Relaxed structures from a DFT study of these cases:
- tetrakis(dimethylamido)hafnium adsorbed on a full inhibitor layer of butanethiol (bound by BuSH + OH* → C4H9S* + H2O; 3.0 per nm²), less one molecule per cell, on hydroxylated monoclinic ZrO2(-111), with 4.5 bridging OH per nm²
- the reaction O-H* + Hf(NMe2)4 → O-Hf(NMe2)3* + HNMe2 (Hf(NMe2)4 = tetrakis(dimethylamido)hafnium) at a full inhibitor layer of butanethiol (bound by BuSH + OH* → C4H9S* + H2O; 3.0 per nm²), less one molecule per cell, on hydroxylated monoclinic ZrO2(-111), with 4.5 bridging OH per nm²
- the reaction [C4H9S]* + Hf(NMe2)4 → NMe2* + [C4H9S]Hf(NMe2)3 (Hf(NMe2)4 = tetrakis(dimethylamido)hafnium) at a full inhibitor layer of butanethiol (bound by BuSH + OH* → C4H9S* + H2O; 3.0 per nm²) on hydroxylated monoclinic ZrO2(-111), with 4.5 bridging OH per nm²
- the reaction O-H* + Hf(NMe2)4 → O-Hf(NMe2)3* + HNMe2 (Hf(NMe2)4 = tetrakis(dimethylamido)hafnium) at a full inhibitor layer of butanethiol (bound by BuSH + OH* → C4H9S* + H2O; 3.0 per nm²) on hydroxylated monoclinic ZrO2(-111), with 4.5 bridging OH per nm²
- tetrakis(dimethylamido)hafnium adsorbed on a full inhibitor layer of butanethiol (bound by BuSH + OH* → C4H9S* + H2O; 3.0 per nm²) on hydroxylated monoclinic ZrO2(-111), with 4.5 bridging OH per nm²
- the reaction [C4H9S]* + Hf(NMe2)4 → NMe2* + [C4H9S]Hf(NMe2)3 (Hf(NMe2)4 = tetrakis(dimethylamido)hafnium) at a full inhibitor layer of butanethiol (bound by BuSH + OH* → C4H9S* + H2O; 3.0 per nm²), less one molecule per cell, on hydroxylated monoclinic ZrO2(-111), with 4.5 bridging OH per nm²

They can include metastable forms and reference structures, such as a clean host or a free molecule. Learned potentials proposed many of the starting structures, and made any amorphous part.

A slab (C24H68HfN4O74S4Zr36), relaxed in r2SCAN+rVV10 with the first 45 atoms held:
211
Lattice="11.9703 0 0 -4.9808 11.1149 0 0 0 32.5" pbc="T T F"
H 0.136 2.003 6.001
H 6.455 5.707 6.001
H 0.808 9.414 6
H 7.439 2.711 6.131
H 1.79 6.416 6.131
H -3.862 10.115 6.135
O -0.314 2.757 6.399
O 6.005 6.461 6.4
O 0.357 10.167 6.4
O 7.946 3.331 6.665
O 2.297 7.037 6.664
O -3.355 10.739 6.665
O 10.665 0.424 7.316
O 5.014 4.129 7.315
O -0.636 7.834 7.316
O 4.149 0.677 7.63
O 8.146 0.699 7.563
Zr 9.684 2.355 7.648
O -1.501 4.382 7.631
O 2.496 4.404 7.561
Zr 4.033 6.059 7.648
O -3.155 8.109 7.562
O 4.819 8.087 7.63
Zr -1.617 9.764 7.648
Zr 3.741 2.632 8.046
Zr -1.91 6.337 8.046
Zr 4.411 10.042 8.046
Zr 6.226 0.108 8.101
Zr 0.575 3.813 8.1
Zr 6.894 7.518 8.101
O 1.751 2.014 8.175
O 8.07 5.719 8.178
O 2.42 9.424 8.178
Zr 0.501 0.4 8.405
Zr 6.821 4.106 8.405
Zr 1.17 7.811 8.405
O 5.89 2.14 8.743
O 0.24 5.845 8.743
O 6.559 9.55 8.743
O -0.659 2.231 9.026
O 5.661 5.936 9.027
O 0.01 9.641 9.027
O 8.57 3.07 9.241
O 2.919 6.775 9.241
O -2.731 10.48 9.241
O 3.801 3.002 9.991
O -1.863 6.717 9.978
O 4.462 10.41 9.993
O 6.683 0.19 10.333
O 1.026 3.883 10.304
O 7.346 7.599 10.307
O 0.244 0.315 10.544
O 6.564 4.013 10.541
O 0.91 7.731 10.541
Zr -0.094 5.736 10.842
Zr 6.223 9.437 10.845
Zr 5.557 2.033 10.859
O 4.919 7.868 11.05
O 4.255 0.466 11.065
O -1.403 4.167 11.052
Zr 6.049 6.03 11.143
Zr -0.273 2.327 11.166
Zr 0.394 9.744 11.194
Zr 8.626 3.546 11.261
Zr 2.964 7.242 11.265
Zr -2.682 10.97 11.265
O 9.73 1.72 11.405
O 4.103 5.43 11.42
O -1.563 9.153 11.418
Zr 8.427 0.145 11.596
Zr 2.773 3.863 11.574
Zr -2.877 7.574 11.572
O 1.8 1.876 11.884
O 8.103 5.566 11.88
O 2.465 9.254 11.888
O 1.649 5.691 12.05
O 7.303 1.991 12.122
O -4.004 9.41 12.089
O -1.112 6.653 12.404
O 4.567 2.933 12.459
O 5.218 10.307 12.452
O -0.232 2.732 13.176
O 6.112 6.515 13.172
O 0.468 10.19 13.24
O 8.959 3.654 13.442
O -2.355 11.082 13.443
O 3.305 7.308 13.47
O 8.076 0.009 13.701
O 2.47 3.775 13.671
O -3.222 7.45 13.666
Zr 1.497 1.781 14.044
Zr 7.867 5.464 14.042
Zr 2.219 9.131 14.04
Zr 7.738 2.055 14.302
O 6.576 3.885 14.349
O 0.93 7.564 14.34
Zr -3.55 9.484 14.308
O 0.251 0.178 14.351
Zr 4.572 3.323 14.411
Zr 2.056 5.733 14.35
Zr -1.091 6.985 14.358
Zr 5.251 10.67 14.399
O 0.062 5.159 14.515
O 9.79 1.524 14.745
Zr 5.087 7.261 14.713
O -1.499 8.969 14.748
O 5.797 1.481 14.75
Zr -1.303 3.595 14.758
O 6.497 8.881 14.769
Zr -0.666 11.04 14.778
O 4.14 5.327 14.964
O 3.311 1.814 15.109
O -2.349 5.499 15.135
O 4.016 9.103 15.111
O 0.452 2.724 15.722
O 6.757 6.31 15.734
H 0.978 3.386 16.209
H 7.263 6.889 16.316
S 1.037 9.791 16.368
H 7.502 0.585 16.586
H 0.067 7.087 16.591
S -2.613 10.298 16.64
S 8.878 2.905 16.66
S 1.992 5.697 16.902
H 11.457 0.148 17.183
H 1.603 1.399 17.235
H 4.094 7.613 17.208
H 5.689 2.295 17.279
H -0.396 5.512 17.291
C 0.337 6.324 17.34
C 2.088 10.971 17.272
H 4.498 1.005 17.374
H 8.34 5.145 17.386
H 5.731 8.226 17.645
C 1.555 0.417 17.705
H 2.916 10.383 17.672
C 8.267 4.154 17.837
C 5.256 1.545 17.954
H 7.213 3.947 18.036
H 4.824 5.377 18.014
C 4.711 8.035 18.028
C 0.127 0.058 18.073
H -1.395 8.227 18.082
H 4.275 9.007 18.27
C 6.344 0.582 18.395
H 7.074 10.126 18.394
H 6.389 6.033 18.544
H 2.166 0.452 18.612
C 0.277 7.025 18.685
H 1.01 7.839 18.678
H 9.453 0.567 18.845
H -0.467 1.987 18.815
H 3.776 2.891 18.79
C 5.339 5.896 18.839
H -1.838 4.347 18.874
H -1.836 6.759 18.937
C -1.118 7.587 18.927
H 7.099 1.138 18.968
C 4.572 2.226 19.128
C 9.098 4.064 19.11
H 0.93 10.959 19.079
C -0.418 0.954 19.179
N 4.707 7.159 19.159
H 9.144 3.02 19.432
H 0.569 6.339 19.487
C 10.18 0.506 19.659
H 5.283 2.819 19.711
H 5.334 5.223 19.707
H 4.13 1.488 19.804
H 2.818 4.649 19.768
H 8.446 5.951 19.944
H 0.287 0.949 20.019
H 5.222 10.588 20.023
H 2.203 9.022 20.124
C -1.234 8.39 20.214
H -0.594 9.276 20.173
C 8.595 4.915 20.27
H -2.259 8.729 20.38
H 9.815 1.132 20.476
H 1.248 4.557 20.567
H 7.609 4.557 20.589
H 2.768 10.628 20.597
C 2.333 4.627 20.746
C 2.468 9.647 20.99
H -1.421 5.265 21.132
Hf 4.102 7.203 21.114
H -0.929 7.803 21.085
H 2.63 3.702 21.265
C 9.575 4.871 21.435
N 2.671 5.807 21.511
H 6.588 8.438 21.477
H 1.547 9.79 21.577
H 9.728 3.843 21.774
H 7.711 7.116 21.818
N 3.526 9.035 21.763
C 6.809 7.625 22.182
H 9.23 5.456 22.289
N 5.676 6.727 22.301
H 0.802 5.966 22.497
H 4.251 10.826 22.617
C 1.879 5.907 22.72
H 6.768 5.021 22.915
C 3.896 9.827 22.911
H 7.059 8.094 23.146
C 5.916 5.646 23.227
H 5.036 5.005 23.294
H 2.15 6.801 23.291
H 2.026 5.035 23.376
H 4.692 9.334 23.471
H 3.044 9.976 23.592
H 6.145 6.019 24.237

A slab (C24H68HfN4O74S4Zr36), relaxed in r2SCAN+rVV10 with the first 45 atoms held:
211
Lattice="11.9703 0 0 -4.9808 11.1149 0 0 0 32.5" pbc="T T F"
H 0.136 2.003 6.001
H 6.455 5.707 6.001
H 0.808 9.414 6
H 7.439 2.711 6.131
H 1.79 6.416 6.131
H -3.862 10.115 6.135
O -0.314 2.757 6.399
O 6.005 6.461 6.4
O 0.357 10.167 6.4
O 7.946 3.331 6.665
O 2.297 7.037 6.664
O -3.355 10.739 6.665
O 10.665 0.424 7.316
O 5.014 4.129 7.315
O -0.636 7.834 7.316
O 4.149 0.677 7.63
O 8.146 0.699 7.563
Zr 9.684 2.355 7.648
O -1.501 4.382 7.631
O 2.496 4.404 7.561
Zr 4.033 6.059 7.648
O -3.155 8.109 7.562
O 4.819 8.087 7.63
Zr -1.617 9.764 7.648
Zr 3.741 2.632 8.046
Zr -1.91 6.337 8.046
Zr 4.411 10.042 8.046
Zr 6.226 0.108 8.101
Zr 0.575 3.813 8.1
Zr 6.894 7.518 8.101
O 1.751 2.014 8.175
O 8.07 5.719 8.178
O 2.42 9.424 8.178
Zr 0.501 0.4 8.405
Zr 6.821 4.106 8.405
Zr 1.17 7.811 8.405
O 5.89 2.14 8.743
O 0.24 5.845 8.743
O 6.559 9.55 8.743
O -0.659 2.231 9.026
O 5.661 5.936 9.027
O 0.01 9.641 9.027
O 8.57 3.07 9.241
O 2.919 6.775 9.241
O -2.731 10.48 9.241
O 3.8 3.002 9.993
O -1.859 6.72 9.979
O 4.46 10.416 9.992
O 6.682 0.189 10.331
O 1.027 3.882 10.306
O 7.345 7.593 10.304
O 0.244 0.32 10.544
O 6.566 4.013 10.541
O 0.912 7.733 10.541
Zr -0.092 5.735 10.842
Zr 6.222 9.439 10.845
Zr 5.558 2.032 10.86
O -1.402 4.168 11.049
O 4.254 0.467 11.067
Zr 6.052 6.028 11.136
O 4.919 7.869 11.052
Zr -0.272 2.331 11.17
Zr 0.397 9.745 11.188
Zr 8.626 3.543 11.263
Zr 2.964 7.243 11.264
Zr -2.685 10.968 11.266
O 9.735 1.722 11.41
O 4.101 5.432 11.417
O -1.556 9.153 11.426
Zr 8.428 0.148 11.599
Zr 2.775 3.866 11.579
Zr -2.876 7.575 11.57
O 1.797 1.875 11.894
O 8.112 5.564 11.881
O 2.464 9.26 11.895
O 7.305 1.99 12.117
O 1.648 5.691 12.05
O -4.001 9.408 12.066
O -1.108 6.647 12.411
O 4.57 2.938 12.461
O 5.218 10.317 12.45
O -0.23 2.759 13.186
O 6.121 6.5 13.158
O 0.48 10.218 13.234
O 8.96 3.652 13.448
O -2.362 11.075 13.45
O 3.306 7.315 13.463
O 8.092 0.013 13.715
O 2.471 3.775 13.68
O -3.212 7.455 13.667
Zr 1.497 1.781 14.048
Zr 7.869 5.465 14.038
Zr 2.228 9.135 14.047
Zr 7.749 2.058 14.324
O 0.931 7.571 14.321
Zr -3.548 9.478 14.314
O 0.252 0.181 14.358
Zr 4.574 3.315 14.414
O 6.582 3.89 14.375
Zr 2.059 5.739 14.359
Zr -1.082 6.997 14.36
Zr 5.249 10.674 14.404
O 0.074 5.17 14.569
O 5.798 1.479 14.73
Zr 5.087 7.26 14.682
O 6.477 8.872 14.692
O 9.81 1.539 14.774
Zr -1.307 3.599 14.77
O -1.478 8.986 14.756
Zr -0.65 11.034 14.752
O 4.16 5.325 14.939
O 3.308 1.797 15.111
O -2.345 5.503 15.124
O 4.011 9.095 15.134
O 0.451 2.725 15.737
O 6.758 6.356 15.737
H 0.993 3.362 16.235
H 7.286 6.959 16.273
S 0.999 9.788 16.356
H 7.555 0.492 16.697
S 8.763 2.911 16.668
S -2.838 10.128 16.707
H 6.116 10.391 16.722
S 2.113 5.795 16.894
H 0.181 7.235 16.932
H 0.869 1.027 17.095
H 7.012 4.527 17.111
H 5.75 2.22 17.222
H -0.265 5.527 17.188
H 4.508 0.978 17.292
C 2.059 10.894 17.344
C 0.451 6.309 17.463
C 0.931 0.061 17.594
H 9.052 5.843 17.588
C 7.815 4.083 17.702
H 4.576 8.589 17.657
C 6.529 10.573 17.725
H 2.819 10.247 17.784
C 5.248 1.517 17.896
H 7.118 8.534 17.981
H 10.85 0.199 18.195
C 6.275 0.53 18.426
C 8.661 5.165 18.355
H 7.355 3.466 18.48
C 6.473 9.259 18.489
H 1.349 0.222 18.59
H 3.85 3.033 18.565
C 5.063 8.705 18.631
H 0.155 3.74 18.749
H 9.534 4.706 18.833
H 6.966 6.366 18.904
H 0.852 8.656 18.933
H 7.016 1.068 19.033
C 4.506 2.267 18.988
C 0.389 6.566 18.963
H 1.457 2.607 19.122
H 2.253 7.623 19.137
H 5.057 7.731 19.123
H 0.803 10.928 19.095
H -0.236 2.086 19.231
H -0.662 6.731 19.227
H 4.436 9.376 19.224
C 0.451 2.923 19.424
C 7.851 5.94 19.391
H -2.927 7.759 19.361
C 1.209 7.755 19.441
H 0.707 5.667 19.503
H 6.92 9.409 19.478
H 3.892 1.588 19.587
H 5.195 2.77 19.673
H 2.976 5.317 19.75
H 4.726 5.156 19.913
H 7.467 5.238 20.14
C 8.644 7.041 20.084
C 3.795 5.342 20.471
H -2.484 6.624 20.641
H -2.854 10.542 20.64
H -1.198 4.668 20.689
N 0.428 3.326 20.816
H 8.022 7.592 20.792
H 3.86 6.365 20.876
H 10.322 2.993 21.036
C 1.117 7.931 20.951
H 0.764 0.391 21.246
C -0.886 3.764 21.231
H 4.399 0.021 21.285
H 0.083 8.107 21.262
H 1.716 8.776 21.298
C 1.755 0.004 21.503
N 3.597 4.37 21.52
H 1.468 7.034 21.47
N 2.655 1.084 21.85
Hf 2.098 3.057 21.945
H 5.648 4.05 21.974
C 3.982 0.583 22.137
H -0.892 3.99 22.298
H -3.348 10.403 22.332
H 4.673 1.401 22.355
C 4.704 4.356 22.454
H 4.872 5.348 22.901
H -0.997 11.016 23.001
H 4.514 3.661 23.282
H 2.083 5.461 23.796
N 1.523 3.438 23.854
H 0.909 1.475 24.266
C 1.64 4.736 24.484
C 0.967 2.451 24.754
H 0.66 5.124 24.797
H -0.047 2.727 25.082
H 2.274 4.696 25.384
H 1.58 2.334 25.661

A slab (C24H68HfN4O74S4Zr36), relaxed in r2SCAN+rVV10 with the first 45 atoms held:
211
Lattice="11.9703 0 0 -4.9808 11.1149 0 0 0 32.5" pbc="T T F"
H 0.136 2.003 6.001
H 6.455 5.707 6.001
H 0.808 9.414 6
H 7.439 2.711 6.131
H 1.79 6.416 6.131
H -3.862 10.115 6.135
O -0.314 2.757 6.399
O 6.005 6.461 6.4
O 0.357 10.167 6.4
O 7.946 3.331 6.665
O 2.297 7.037 6.664
O -3.355 10.739 6.665
O 10.665 0.424 7.316
O 5.014 4.129 7.315
O -0.636 7.834 7.316
O 4.149 0.677 7.63
O 8.146 0.699 7.563
Zr 9.684 2.355 7.648
O -1.501 4.382 7.631
O 2.496 4.404 7.561
Zr 4.033 6.059 7.648
O -3.155 8.109 7.562
O 4.819 8.087 7.63
Zr -1.617 9.764 7.648
Zr 3.741 2.632 8.046
Zr -1.91 6.337 8.046
Zr 4.411 10.042 8.046
Zr 6.226 0.108 8.101
Zr 0.575 3.813 8.1
Zr 6.894 7.518 8.101
O 1.751 2.014 8.175
O 8.07 5.719 8.178
O 2.42 9.424 8.178
Zr 0.501 0.4 8.405
Zr 6.821 4.106 8.405
Zr 1.17 7.811 8.405
O 5.89 2.14 8.743
O 0.24 5.845 8.743
O 6.559 9.55 8.743
O -0.659 2.231 9.026
O 5.661 5.936 9.027
O 0.01 9.641 9.027
O 8.57 3.07 9.241
O 2.919 6.775 9.241
O -2.731 10.48 9.241
O 3.803 3.004 9.993
O -1.86 6.719 9.978
O 4.463 10.416 9.994
O 6.683 0.191 10.335
O 1.027 3.884 10.306
O 7.346 7.601 10.308
O 0.244 0.317 10.546
O 6.565 4.012 10.543
O 0.911 7.733 10.543
Zr -0.093 5.736 10.842
Zr 6.222 9.44 10.847
Zr 5.559 2.033 10.861
O -1.403 4.167 11.05
O 4.918 7.869 11.042
O 4.256 0.467 11.062
Zr 6.051 6.03 11.137
Zr -0.272 2.33 11.169
Zr 0.396 9.747 11.197
Zr 8.627 3.543 11.263
Zr 2.964 7.245 11.265
Zr -2.681 10.973 11.266
O 9.734 1.72 11.411
O 4.105 5.431 11.425
O -1.56 9.156 11.425
Zr 8.427 0.147 11.599
Zr 2.776 3.865 11.575
Zr -2.874 7.578 11.569
O 1.8 1.879 11.887
O 8.109 5.566 11.877
O 2.466 9.26 11.89
O 1.65 5.691 12.05
O 7.303 1.988 12.124
O -4.001 9.413 12.085
O -1.111 6.652 12.406
O 4.568 2.93 12.465
O 5.214 10.304 12.457
O -0.231 2.746 13.181
O 6.119 6.525 13.16
O 0.476 10.205 13.247
O 8.964 3.651 13.445
O -2.345 11.088 13.446
O 3.307 7.313 13.467
O 8.088 0.015 13.714
O 2.474 3.778 13.676
O -3.217 7.457 13.664
Zr 1.502 1.786 14.047
Zr 7.874 5.469 14.034
Zr 2.226 9.135 14.044
O 0.251 0.186 14.314
Zr 7.743 2.057 14.323
O 6.579 3.892 14.342
O 0.933 7.568 14.33
Zr -3.548 9.49 14.305
Zr 4.576 3.325 14.417
Zr 2.056 5.736 14.351
Zr -1.087 6.993 14.36
Zr 5.252 10.674 14.407
O 0.065 5.164 14.523
Zr 5.093 7.267 14.696
O 5.803 1.492 14.788
O 9.801 1.529 14.79
Zr -1.305 3.597 14.762
O 6.496 8.898 14.764
O -1.497 8.975 14.759
Zr -0.661 11.043 14.788
O 4.148 5.335 14.959
O 3.315 1.815 15.118
O -2.346 5.504 15.13
O 4.018 9.095 15.126
O 0.449 2.725 15.724
O 6.764 6.34 15.702
H 0.979 3.382 16.213
H 7.258 6.88 16.329
S 1.047 9.77 16.362
S -2.649 10.305 16.644
H 7.463 0.588 16.732
S 8.778 2.957 16.662
H 0.117 7.161 16.661
H 11.521 0.514 16.808
S 1.999 5.694 16.901
H 6.917 4.379 17.201
H -0.406 5.549 17.236
H 1.759 1.426 17.33
C 2.092 10.891 17.349
H 8.46 5.196 17.42
C 0.349 6.334 17.352
H 4.511 0.912 17.497
H 5.164 8.626 17.524
H 5.716 2.191 17.59
C 7.923 4.264 17.609
C 1.496 0.429 17.69
H 4.992 6.848 17.689
H 2.944 10.291 17.68
C -0.016 0.288 17.79
H 6.706 10.374 18.056
C 5.249 1.379 18.162
C 4.947 7.809 18.236
H 7.57 8.441 18.277
H -0.992 8.547 18.267
C 6.316 0.358 18.534
H 7.388 6.685 18.47
H 3.902 7.918 18.548
H -0.281 2.268 18.569
H 1.953 0.306 18.674
H 10.272 1.254 18.704
C 11.361 1.251 18.817
C 0.302 6.91 18.759
H -1.846 7.104 18.767
H 1.177 7.554 18.91
C -0.966 7.723 18.987
C 7.227 7.654 18.969
H 3.76 2.661 19.093
C 7.877 3.968 19.104
H 0.879 10.658 19.109
H 7.049 0.835 19.195
H 7.524 2.944 19.261
H 9.982 3.582 19.305
C 4.527 1.938 19.38
N 5.848 7.821 19.367
H 0.38 6.095 19.489
H 7.127 4.626 19.565
H 9.505 5.219 19.723
C 9.209 4.167 19.814
H 7.891 7.674 19.838
H 4.042 1.136 19.944
H 2.84 5.18 19.947
H 3.272 9.761 20.024
H 5.225 2.44 20.056
H 4.6 5.207 20.095
C -0.246 0.916 20.258
H 0.832 0.96 20.433
C -1.061 8.271 20.404
H -1.945 8.901 20.531
H 6.396 11.026 20.52
H 8.897 0.203 20.567
H -0.182 8.877 20.645
C 3.667 5.27 20.667
C 3.479 10.367 20.915
H -0.713 1.619 20.951
H -1.112 7.464 21.141
C 9.138 3.777 21.283
H 3.629 4.396 21.335
Hf 5.118 7.855 21.289
H 8.898 2.715 21.395
N 3.603 6.515 21.411
H 2.507 10.603 21.377
H 1.49 6.574 21.505
H 10.083 3.962 21.8
H 8.358 4.345 21.797
N 4.35 9.665 21.828
H 7.479 9.125 21.895
C 2.371 6.633 22.161
H -3.359 7.868 22.412
N 6.558 7.37 22.621
C 7.642 8.332 22.642
H 2.336 7.59 22.687
H 10.061 0.286 22.797
H 2.274 5.829 22.907
C 4.605 10.434 23.025
H 7.658 5.794 23.497
H 5.892 5.623 23.551
C 6.711 6.341 23.621
H 7.732 8.831 23.619
H 3.673 10.654 23.57
H 5.265 9.885 23.701
H 6.714 6.76 24.639

A slab (C16H44O74S4Zr36), relaxed in r2SCAN+rVV10 with the first 45 atoms held:
174
Lattice="11.9703 0 0 -4.9808 11.1149 0 0 0 30" pbc="T T F"
H 0.136 2.003 6.001
H 6.455 5.707 6.001
H 0.808 9.414 6
H 7.439 2.711 6.131
H 1.79 6.416 6.131
H -3.862 10.115 6.135
O -0.314 2.757 6.399
O 6.005 6.461 6.4
O 0.357 10.167 6.4
O 7.946 3.331 6.665
O 2.297 7.037 6.664
O -3.355 10.739 6.665
O 10.665 0.424 7.316
O 5.014 4.129 7.315
O -0.636 7.834 7.316
O 4.149 0.677 7.63
O 8.146 0.699 7.563
Zr 9.684 2.355 7.648
O -1.501 4.382 7.631
O 2.496 4.404 7.561
Zr 4.033 6.059 7.648
O -3.155 8.109 7.562
O 4.819 8.087 7.63
Zr -1.617 9.764 7.648
Zr 3.741 2.632 8.046
Zr -1.91 6.337 8.046
Zr 4.411 10.042 8.046
Zr 6.226 0.108 8.101
Zr 0.575 3.813 8.1
Zr 6.894 7.518 8.101
O 1.751 2.014 8.175
O 8.07 5.719 8.178
O 2.42 9.424 8.178
Zr 0.501 0.4 8.405
Zr 6.821 4.106 8.405
Zr 1.17 7.811 8.405
O 5.89 2.14 8.743
O 0.24 5.845 8.743
O 6.559 9.55 8.743
O -0.659 2.231 9.026
O 5.661 5.936 9.027
O 0.01 9.641 9.027
O 8.57 3.07 9.241
O 2.919 6.775 9.241
O -2.731 10.48 9.241
O 3.803 3.005 9.992
O -1.86 6.72 9.977
O 4.463 10.417 9.993
O 6.683 0.192 10.332
O 1.027 3.882 10.304
O 7.347 7.599 10.305
O 0.244 0.318 10.544
O 6.565 4.012 10.541
O 0.91 7.733 10.541
Zr -0.093 5.735 10.842
Zr 6.221 9.44 10.846
Zr 5.559 2.033 10.86
O -1.403 4.167 11.047
O 4.917 7.869 11.038
O 4.255 0.467 11.058
Zr 6.051 6.029 11.133
Zr -0.273 2.329 11.169
Zr 0.395 9.747 11.196
Zr 8.627 3.542 11.263
Zr 2.963 7.245 11.263
Zr -2.682 10.973 11.265
O 9.733 1.719 11.411
O 4.105 5.431 11.422
O -1.559 9.155 11.425
Zr 8.426 0.146 11.6
Zr 2.775 3.865 11.574
Zr -2.875 7.576 11.568
O 1.799 1.879 11.886
O 8.11 5.564 11.878
O 2.464 9.261 11.888
O 1.65 5.69 12.046
O 7.302 1.989 12.125
O -4 9.413 12.08
O -1.113 6.648 12.405
O 4.567 2.928 12.464
O 5.212 10.302 12.456
O -0.233 2.747 13.181
O 6.125 6.527 13.151
O 0.478 10.216 13.244
O 8.962 3.651 13.444
O -2.343 11.09 13.443
O 3.307 7.316 13.457
O 8.09 0.015 13.713
O 2.473 3.776 13.675
O -3.217 7.458 13.664
Zr 1.502 1.786 14.045
Zr 7.87 5.469 14.034
Zr 2.226 9.136 14.043
O 0.251 0.185 14.303
Zr 7.743 2.06 14.325
O 6.576 3.897 14.341
Zr 2.056 5.738 14.348
O 0.931 7.569 14.306
Zr -3.546 9.49 14.296
Zr 4.574 3.325 14.415
Zr -1.085 6.994 14.357
Zr 5.251 10.674 14.406
O 0.067 5.163 14.53
Zr 5.088 7.268 14.676
O -1.488 8.98 14.747
O 5.803 1.496 14.794
O 9.797 1.53 14.792
Zr -1.308 3.598 14.763
O 6.496 8.894 14.752
Zr -0.658 11.043 14.786
O 4.151 5.336 14.943
O 3.313 1.813 15.121
O -2.347 5.507 15.125
O 4.019 9.092 15.13
O 0.445 2.716 15.728
O 6.745 6.353 15.718
H 0.977 3.364 16.225
H 7.269 6.939 16.275
S 1.048 9.767 16.358
S -2.66 10.273 16.64
H 11.476 0.389 16.727
H 7.498 0.557 16.737
S 8.77 2.978 16.659
H 0.13 7.211 16.661
S 2.02 5.761 16.892
H -0.385 5.566 17.143
H 6.918 4.406 17.213
C 0.35 6.358 17.324
C 2.14 10.846 17.343
H 1.631 1.356 17.356
H 8.461 5.226 17.419
H 4.574 0.818 17.598
C 7.927 4.292 17.611
H 2.992 10.223 17.624
C 11.871 0.112 17.711
C 1.406 0.34 17.685
H 5.745 2.126 17.698
H 6.677 10.164 17.877
C 5.314 1.287 18.259
H -1.133 8.467 18.327
C 6.413 0.281 18.572
H 10.089 0.915 18.595
H -0.525 2.011 18.597
H -1.921 6.931 18.597
H 1.829 0.214 18.684
C 11.169 0.965 18.765
C 0.226 6.862 18.752
C -1.107 7.573 18.959
H 1.048 7.555 18.963
C 7.894 3.994 19.104
H 7.172 0.757 19.208
H 1.015 10.564 19.152
H 3.818 2.507 19.256
H 7.448 3.007 19.269
H 9.934 3.359 19.283
H 0.332 6.021 19.447
C 4.603 1.791 19.507
H 7.219 4.718 19.578
H 9.681 5.056 19.638
C 9.255 4.057 19.781
H 4.143 0.961 20.049
C 11.48 0.563 20.202
H 5.3 2.284 20.189
H 0.565 0.701 20.447
C -1.363 7.952 20.41
H 6.251 10.627 20.376
H -2.314 8.476 20.525
H -0.573 8.606 20.788
H 10.903 1.162 20.909
H -1.391 7.066 21.051
C 9.18 3.737 21.267
H 8.783 2.732 21.43
H 10.162 3.789 21.74
H 8.521 4.438 21.787
